Relaxed structures from a DFT study of Cl substituting for Mo at the (211) twin boundary in C11b MoSi2

They can include metastable forms and reference structures, such as a clean host or a free molecule. Learned potentials proposed many of the starting structures, and made any amorphous part.

A slab (ClMo53Si108), relaxed in r2SCAN with the first 27 atoms held:
162
Lattice="9.3072 3.9741 0 -2.8638 7.9482 0 0 0 37.88" pbc="T T F"
Si 3.594 4.459 16.245
Si -1.418 8.433 16.245
Si 5.742 8.433 16.245
Mo 1.453 3.088 16.674
Mo 3.601 7.062 16.674
Mo 5.749 11.036 16.674
Si 1.408 5.668 17.004
Si 8.568 5.668 17.004
Si 3.556 9.642 17.004
Si 2.414 1.414 18.241
Mo 4.373 2.893 18.238
Si -0.395 4.103 18.222
Si 6.764 4.103 18.222
Si 4.562 5.388 18.241
Mo -0.639 6.867 18.238
Mo 6.521 6.867 18.238
Si 1.752 8.077 18.222
Si 6.71 9.362 18.241
Si 1.387 5.667 19.472
Si 8.547 5.667 19.472
Si 3.535 9.641 19.472
Mo 1.431 3.083 19.799
Mo 3.579 7.056 19.799
Mo 5.727 11.031 19.799
Si 3.576 4.454 20.228
Si -1.435 8.428 20.228
Si 5.724 8.428 20.228
Si 2.682 2.358 6.5
Si 4.83 6.332 6.5
Si 6.977 10.306 6.5
Mo 0.689 0.852 6.986
Mo 2.837 4.826 6.986
Mo 4.985 8.8 6.986
Si 0.677 3.493 7.382
Si 7.837 3.493 7.382
Si 2.825 7.467 7.382
Si 0.742 5.977 7.827
Si 7.901 5.976 7.827
Si 2.89 9.951 7.827
Mo -1.43 4.635 8.3
Mo 5.73 4.635 8.3
Mo 0.718 8.609 8.3
Si 3.605 3.22 8.678
Si -1.406 7.194 8.678
Si 5.753 7.194 8.678
Si 1.425 1.798 9.207
Si 3.573 5.772 9.207
Si 5.721 9.746 9.207
Mo 1.433 4.366 9.72
Mo 8.592 4.366 9.72
Mo 3.58 8.34 9.72
Si -0.712 2.965 10.15
Si 6.447 2.965 10.15
Si 1.436 6.939 10.15
Si -0.714 5.507 10.583
Si 6.445 5.507 10.583
Si 1.433 9.481 10.583
Mo 4.307 4.109 11.089
Mo -0.705 8.084 11.089
Mo 6.455 8.084 11.089
Si 2.161 2.71 11.556
Si 4.309 6.684 11.556
Si 6.457 10.659 11.556
Si 0.007 1.279 12.024
Si 2.155 5.253 12.024
Si 4.303 9.227 12.024
Mo 0.008 3.852 12.501
Mo 7.167 3.852 12.501
Mo 2.156 7.826 12.501
Si 5.029 2.456 12.981
Si 0.018 6.43 12.981
Si 7.177 6.43 12.981
Si 5.014 4.998 13.4
Si 0.003 8.972 13.399
Si 7.162 8.972 13.399
Mo 2.876 3.588 13.909
Mo -2.136 7.562 13.909
Mo 5.023 7.562 13.909
Si 0.733 2.192 14.389
Si 2.881 6.167 14.389
Si 5.028 10.141 14.389
Si 0.699 4.723 14.807
Si 7.859 4.723 14.807
Si 2.847 8.697 14.807
Mo 5.726 3.33 15.302
Mo 0.715 7.305 15.302
Mo 7.874 7.305 15.301
Si 3.62 1.927 15.788
Si -1.392 5.901 15.788
Si 5.768 5.901 15.788
Si 3.603 1.924 20.684
Si -1.409 5.898 20.685
Si 5.75 5.898 20.686
Mo 5.709 3.326 21.182
Mo 0.695 7.299 21.181
Mo 7.856 7.299 21.182
Si 0.68 4.717 21.665
Si 7.84 4.715 21.668
Si 2.828 8.691 21.667
Si 0.713 2.186 22.084
Si 2.861 6.161 22.085
Si 5.009 10.133 22.086
Mo 2.854 3.582 22.561
Mo -2.159 7.555 22.562
Mo 5.001 7.556 22.563
Si 4.994 4.996 23.069
Si -0.017 8.968 23.07
Si 7.14 8.967 23.069
Si 5.011 2.455 23.491
Si -0.001 6.428 23.489
Si 7.157 6.427 23.491
Mo -0.006 3.847 23.984
Mo 7.152 3.846 23.991
Mo 2.136 7.821 23.98
Si -0.009 1.268 24.453
Si 2.137 5.246 24.456
Si 4.281 9.215 24.472
Si 2.138 2.708 24.92
Si 4.281 6.687 24.932
Si 6.433 10.654 24.924
Mo 4.28 4.11 25.374
Mo -0.728 8.079 25.379
Mo 6.437 8.074 25.374
Si -0.726 5.5 25.849
Si 6.431 5.499 25.854
Si 1.434 9.48 25.853
Si -0.726 2.957 26.322
Si 1.431 6.936 26.32
Si 6.427 2.954 26.352
Mo 1.419 4.36 26.786
Mo 8.584 4.359 26.794
Mo 3.577 8.335 26.792
Si 1.413 1.786 27.295
Si 3.544 5.783 27.323
Si 5.699 9.723 27.293
Si 3.567 3.217 27.691
Si -1.444 7.185 27.727
Si 5.707 7.178 27.723
Mo 0.698 8.591 28.145
Mo -1.456 4.606 28.167
Mo 5.696 4.611 28.18
Si 0.69 6.017 28.653
Si 7.861 6.01 28.692
Si 2.809 9.985 28.794
Si 7.907 3.502 29.137
Si 0.704 3.468 29.191
Si 2.809 7.508 29.317
Mo 0.768 0.922 29.593
Mo 2.825 4.901 29.582
Mo 5.006 8.862 29.573
Si 2.9 2.3 29.953
Si -2.118 6.237 30.065
Si 5.02 6.232 30.072
Si 4.943 3.778 30.513
Si 0.031 7.671 30.462
Si 7.117 7.697 30.495
Mo -0.065 5.054 30.89
Mo 7.116 5.052 30.907
Si 4.333 10.545 31.275
Si -0.197 2.594 31.403
Si 1.972 6.444 31.397
Cl 2.813 7.091 33.178

A slab (ClMo53Si108), relaxed in r2SCAN with the first 27 atoms held:
162
Lattice="9.3072 3.9741 0 -2.8638 7.9482 0 0 0 37.88" pbc="T T F"
Si 3.594 4.459 16.245
Si -1.418 8.433 16.245
Si 5.742 8.433 16.245
Mo 1.453 3.088 16.674
Mo 3.601 7.062 16.674
Mo 5.749 11.036 16.674
Si 1.408 5.668 17.004
Si 8.568 5.668 17.004
Si 3.556 9.642 17.004
Si 2.414 1.414 18.241
Mo 4.373 2.893 18.238
Si -0.395 4.103 18.222
Si 6.764 4.103 18.222
Si 4.562 5.388 18.241
Mo -0.639 6.867 18.238
Mo 6.521 6.867 18.238
Si 1.752 8.077 18.222
Si 6.71 9.362 18.241
Si 1.387 5.667 19.472
Si 8.547 5.667 19.472
Si 3.535 9.641 19.472
Mo 1.431 3.083 19.799
Mo 3.579 7.056 19.799
Mo 5.727 11.031 19.799
Si 3.576 4.454 20.228
Si -1.435 8.428 20.228
Si 5.724 8.428 20.228
Si 4.788 6.306 6.491
Si 6.949 10.227 6.528
Si 2.828 2.328 6.63
Mo 2.824 4.8 6.978
Mo 4.986 8.783 6.982
Si 0.664 3.506 7.389
Si 7.857 3.456 7.433
Si 2.822 7.465 7.38
Si 0.743 5.985 7.824
Si 2.903 9.949 7.812
Si 7.919 6.026 7.917
Mo 5.787 4.645 8.294
Mo -1.454 4.655 8.298
Mo 0.732 8.61 8.319
Si -1.443 7.256 8.583
Si 3.63 3.253 8.739
Si 5.736 7.193 8.69
Si 1.403 1.786 9.097
Si 3.576 5.762 9.194
Si 5.729 9.737 9.226
Mo 1.423 4.362 9.708
Mo 8.598 4.367 9.717
Mo 3.574 8.329 9.713
Si -0.712 2.97 10.188
Si 6.444 2.958 10.152
Si 1.433 6.928 10.165
Si -0.73 5.529 10.566
Si 6.444 5.509 10.588
Si 1.425 9.476 10.598
Mo 4.304 4.11 11.09
Mo -0.702 8.085 11.093
Mo 6.448 8.083 11.094
Si 2.153 2.706 11.534
Si 4.307 6.681 11.563
Si 6.466 10.662 11.564
Si 0.019 1.281 12.023
Si 2.152 5.249 12.028
Si 4.302 9.223 12.028
Mo 0.005 3.858 12.501
Mo 7.172 3.853 12.488
Mo 2.163 7.823 12.502
Si 5.031 2.457 12.983
Si 0.014 6.437 12.976
Si 7.179 6.432 12.986
Si 5.016 4.996 13.405
Si 0 8.969 13.391
Si 7.162 8.973 13.404
Mo 2.875 3.587 13.906
Mo -2.14 7.562 13.914
Mo 5.026 7.561 13.91
Si 0.733 2.194 14.388
Si 2.88 6.167 14.39
Si 5.029 10.141 14.39
Si 0.7 4.724 14.809
Si 7.86 4.722 14.807
Si 2.846 8.696 14.809
Mo 5.726 3.33 15.299
Mo 0.714 7.305 15.3
Mo 7.875 7.304 15.302
Si 3.619 1.927 15.787
Si -1.392 5.903 15.788
Si 5.768 5.901 15.791
Si 3.602 1.923 20.685
Si -1.41 5.898 20.686
Si 5.75 5.897 20.685
Mo 5.707 3.325 21.182
Mo 0.696 7.299 21.183
Mo 7.856 7.299 21.183
Si 0.68 4.716 21.666
Si 7.839 4.716 21.666
Si 2.828 8.691 21.666
Si 0.713 2.186 22.085
Si 2.861 6.16 22.085
Si 5.009 10.134 22.084
Mo 2.853 3.581 22.563
Mo -2.159 7.556 22.563
Mo 5.001 7.556 22.562
Si 4.992 4.995 23.071
Si -0.02 8.968 23.071
Si 7.14 8.969 23.071
Si 5.01 2.453 23.489
Si -0.003 6.428 23.49
Si 7.157 6.428 23.489
Mo -0.008 3.848 23.988
Mo 7.15 3.848 23.986
Mo 2.14 7.822 23.987
Si -0.012 1.27 24.461
Si 2.137 5.245 24.456
Si 4.285 9.218 24.459
Si 2.135 2.707 24.926
Si 4.283 6.681 24.926
Si 6.43 10.656 24.927
Mo 4.279 4.104 25.375
Mo -0.731 8.077 25.375
Mo 6.429 8.079 25.375
Si -0.725 5.503 25.853
Si 6.433 5.504 25.854
Si 1.421 9.476 25.857
Si -0.728 2.96 26.332
Si 6.435 2.959 26.325
Si 1.421 6.935 26.327
Mo 1.423 4.361 26.796
Mo 8.582 4.362 26.798
Mo 3.571 8.334 26.794
Si 1.41 1.78 27.3
Si 3.561 5.759 27.299
Si 5.707 9.733 27.3
Si 3.563 3.216 27.731
Si -1.451 7.185 27.737
Si 5.712 7.189 27.732
Mo -1.459 4.618 28.166
Mo 5.704 4.615 28.155
Mo 0.693 8.59 28.167
Si 0.687 6.03 28.684
Si 7.831 6.017 28.694
Si 2.84 9.995 28.676
Si 0.726 3.487 29.153
Si 7.883 3.474 29.198
Si 2.877 7.448 29.205
Mo 0.695 0.929 29.584
Mo 2.859 4.892 29.585
Mo 5.004 8.862 29.582
Si 2.86 2.258 30.058
Si -2.132 6.239 30.082
Si 5.042 6.227 30.07
Si 4.953 3.733 30.473
Si -0.072 7.719 30.513
Si 7.12 7.728 30.494
Mo -0.03 5.067 30.896
Mo 2.081 9.057 30.895
Mo 7.113 5.054 30.951
Si 4.095 10.514 31.341
Si -0.097 2.6 31.386
Si 1.943 6.584 31.373
Cl 8.048 5.708 33.19

A slab (ClMo53Si108), relaxed in r2SCAN with the first 27 atoms held:
162
Lattice="9.3072 3.9741 0 -2.8638 7.9482 0 0 0 37.88" pbc="T T F"
Si 3.594 4.459 16.245
Si -1.418 8.433 16.245
Si 5.742 8.433 16.245
Mo 1.453 3.088 16.674
Mo 3.601 7.062 16.674
Mo 5.749 11.036 16.674
Si 1.408 5.668 17.004
Si 8.568 5.668 17.004
Si 3.556 9.642 17.004
Si 2.414 1.414 18.241
Mo 4.373 2.893 18.238
Si -0.395 4.103 18.222
Si 6.764 4.103 18.222
Si 4.562 5.388 18.241
Mo -0.639 6.867 18.238
Mo 6.521 6.867 18.238
Si 1.752 8.077 18.222
Si 6.71 9.362 18.241
Si 1.387 5.667 19.472
Si 8.547 5.667 19.472
Si 3.535 9.641 19.472
Mo 1.431 3.083 19.799
Mo 3.579 7.056 19.799
Mo 5.727 11.031 19.799
Si 3.576 4.454 20.228
Si -1.435 8.428 20.228
Si 5.724 8.428 20.228
Si 2.682 2.358 6.499
Si 4.83 6.332 6.499
Si 6.978 10.306 6.499
Mo 0.69 0.852 6.986
Mo 2.837 4.826 6.986
Mo 4.985 8.8 6.986
Si 0.677 3.493 7.381
Si 7.837 3.493 7.381
Si 2.825 7.467 7.381
Si 0.742 5.977 7.827
Si 7.902 5.977 7.827
Si 2.89 9.951 7.827
Mo -1.429 4.635 8.3
Mo 5.73 4.635 8.3
Mo 0.718 8.609 8.3
Si 3.606 3.22 8.677
Si -1.406 7.194 8.677
Si 5.753 7.194 8.677
Si 1.425 1.798 9.207
Si 3.573 5.772 9.207
Si 5.721 9.746 9.207
Mo 1.433 4.366 9.72
Mo 8.592 4.366 9.72
Mo 3.581 8.34 9.72
Si -0.712 2.966 10.15
Si 6.448 2.966 10.15
Si 1.436 6.94 10.15
Si -0.714 5.508 10.583
Si 6.445 5.508 10.583
Si 1.434 9.482 10.583
Mo 4.307 4.11 11.089
Mo -0.704 8.084 11.089
Mo 6.455 8.084 11.089
Si 2.161 2.71 11.556
Si 4.309 6.684 11.556
Si 6.457 10.659 11.556
Si 0.008 1.279 12.024
Si 2.155 5.253 12.024
Si 4.303 9.227 12.024
Mo 0.008 3.852 12.501
Mo 7.167 3.852 12.501
Mo 2.156 7.826 12.501
Si 5.029 2.456 12.981
Si 0.018 6.43 12.981
Si 7.177 6.431 12.981
Si 5.014 4.998 13.399
Si 0.003 8.972 13.399
Si 7.162 8.972 13.399
Mo 2.876 3.588 13.909
Mo -2.136 7.562 13.909
Mo 5.024 7.562 13.909
Si 0.733 2.193 14.389
Si 2.881 6.167 14.389
Si 5.029 10.141 14.389
Si 0.699 4.723 14.807
Si 7.859 4.723 14.807
Si 2.847 8.697 14.807
Mo 5.726 3.331 15.302
Mo 0.715 7.305 15.302
Mo 7.874 7.305 15.302
Si 3.62 1.927 15.788
Si -1.392 5.901 15.788
Si 5.768 5.901 15.788
Si 3.602 1.923 20.684
Si -1.41 5.898 20.686
Si 5.75 5.898 20.685
Mo 5.707 3.325 21.181
Mo 0.694 7.298 21.182
Mo 7.855 7.299 21.183
Si 0.678 4.716 21.665
Si 7.839 4.715 21.668
Si 2.827 8.69 21.665
Si 0.712 2.186 22.084
Si 2.86 6.161 22.084
Si 5.008 10.134 22.085
Mo 2.853 3.581 22.561
Mo -2.16 7.556 22.564
Mo 5.001 7.556 22.564
Si 4.994 4.995 23.068
Si -0.02 8.967 23.073
Si 7.138 8.968 23.072
Si 5.01 2.454 23.489
Si -0.004 6.427 23.491
Si 7.157 6.426 23.489
Mo -0.009 3.847 23.988
Mo 7.149 3.846 23.989
Mo 2.136 7.821 23.979
Si -0.012 1.268 24.456
Si 2.136 5.245 24.452
Si 4.282 9.217 24.463
Si 2.135 2.707 24.919
Si 4.281 6.685 24.927
Si 6.431 10.654 24.927
Mo 4.277 4.107 25.372
Mo -0.73 8.077 25.386
Mo 6.435 8.077 25.378
Si -0.729 5.5 25.857
Si 6.43 5.501 25.855
Si 1.431 9.478 25.851
Si -0.73 2.963 26.329
Si 1.424 6.933 26.316
Si 6.421 2.948 26.352
Mo 1.417 4.361 26.786
Mo 8.578 4.356 26.791
Mo 3.575 8.332 26.784
Si 1.409 1.785 27.289
Si 3.544 5.776 27.301
Si 5.704 9.727 27.285
Si 3.576 3.216 27.696
Si 5.708 7.19 27.736
Si -1.466 7.18 27.762
Mo 0.696 8.585 28.148
Mo -1.463 4.613 28.188
Mo 5.704 4.606 28.17
Si 0.692 6.009 28.659
Si 7.869 6.008 28.685
Si 2.802 9.979 28.82
Si 7.823 3.468 29.115
Si 0.729 3.462 29.179
Si 2.843 7.501 29.206
Mo 0.769 0.93 29.572
Mo 2.837 4.915 29.579
Mo 4.981 8.819 29.567
Si 2.919 2.309 29.963
Si 5.027 6.216 30.029
Si -2.071 6.23 30.253
Si -0.017 7.708 30.45
Si 7.133 7.663 30.489
Si 4.98 3.777 30.554
Mo 0.001 5.027 30.922
Mo 7.131 5.074 30.89
Si 1.909 6.507 31.299
Si -0.178 2.586 31.386
Si 5.354 10.844 31.469
Cl 4.317 8.947 32.095
